Relaxed crystal structures

SrAlSiH (P3m1), relaxed in r2SCAN:
{"group": "P3m1", "cell": {"a": 4.217, "c": 4.972}, "sites": [["Sr", "1a", 0, 0, 0], ["Al", "1b", "1/3", "2/3", 0.459], ["Si", "1c", "2/3", "1/3", 0.553], ["H", "1b", "1/3", "2/3", 0.1096]]}

LaGaAlH (P3m1), relaxed in r2SCAN:
{"group": "P3m1", "cell": {"a": 4.326, "c": 4.495}, "sites": [["La", "1a", 0, 0, 0], ["Al", "1b", "1/3", "2/3", 0.4839], ["Ga", "1c", "2/3", "1/3", 0.5311], ["H", "1b", "1/3", "2/3", 0.0763]]}

AcGaAlH (P3m1), relaxed in r2SCAN:
{"group": "P3m1", "cell": {"a": 4.402, "c": 4.746}, "sites": [["Ac", "1a", 0, 0, 0], ["Al", "1b", "1/3", "2/3", 0.4822], ["Ga", "1c", "2/3", "1/3", 0.5327], ["H", "1b", "1/3", "2/3", 0.1011]]}

AcAl2H (P3m1), relaxed in r2SCAN:
{"group": "P3m1", "cell": {"a": 4.508, "c": 4.728}, "sites": [["Ac", "1a", 0, 0, 0], ["Al", "1b", "1/3", "2/3", 0.4806], ["Al", "1c", "2/3", "1/3", 0.5277], ["H", "1b", "1/3", "2/3", 0.0994]]}

AcInAlH (P3m1), relaxed in r2SCAN:
{"group": "P3m1", "cell": {"a": 4.608, "c": 4.813}, "sites": [["Ac", "1a", 0, 0, 0], ["Al", "1b", "1/3", "2/3", 0.4643], ["In", "1c", "2/3", "1/3", 0.5303], ["H", "1b", "1/3", "2/3", 0.0907]]}

ThBeAlH (P3m1), relaxed in r2SCAN:
{"group": "P3m1", "cell": {"a": 4.179, "c": 4.188}, "sites": [["Th", "1a", 0, 0, 0], ["Be", "1b", "1/3", "2/3", 0.4749], ["Al", "1c", "2/3", "1/3", 0.5162], ["H", "1b", "1/3", "2/3", 0.1113]]}

ThMgAlH (P-6m2), relaxed in r2SCAN:
{"group": "P-6m2", "cell": {"a": 4.542, "c": 4.248}, "sites": [["Th", "1a", 0, 0, 0], ["Mg", "1d", "1/3", "2/3", 0.5], ["Al", "1f", "2/3", "1/3", 0.5], ["H", "1c", "1/3", "2/3", 0]]}

YAlSiTe (P3m1), relaxed in r2SCAN:
{"group": "P3m1", "cell": {"a": 4.164, "c": 6.967}, "sites": [["Y", "1a", 0, 0, 0], ["Al", "1b", "1/3", "2/3", 0.6468], ["Si", "1c", "2/3", "1/3", 0.7578], ["Te", "1b", "1/3", "2/3", 0.2683]]}

AlSiSbTe (P3m1), relaxed in r2SCAN:
{"group": "P3m1", "cell": {"a": 4.058, "c": 8.813}, "sites": [["Te", "1a", 0, 0, 0], ["Al", "1b", "1/3", "2/3", 0.1422], ["Si", "1b", "1/3", "2/3", 0.4167], ["Sb", "1c", "2/3", "1/3", 0.5512]]}

AlGeSbTe (P3m1), relaxed in r2SCAN:
{"group": "P3m1", "cell": {"a": 4.101, "c": 8.786}, "sites": [["Te", "1a", 0, 0, 0], ["Al", "1b", "1/3", "2/3", 0.1401], ["Ge", "1b", "1/3", "2/3", 0.4186], ["Sb", "1c", "2/3", "1/3", 0.5588]]}

BaAlGeH (P3m1), relaxed in r2SCAN:
{"group": "P3m1", "cell": {"a": 4.346, "c": 5.264}, "sites": [["Ba", "1a", 0, 0, 0], ["Al", "1b", "1/3", "2/3", 0.4604], ["Ge", "1c", "2/3", "1/3", 0.5478], ["H", "1b", "1/3", "2/3", 0.1334]]}
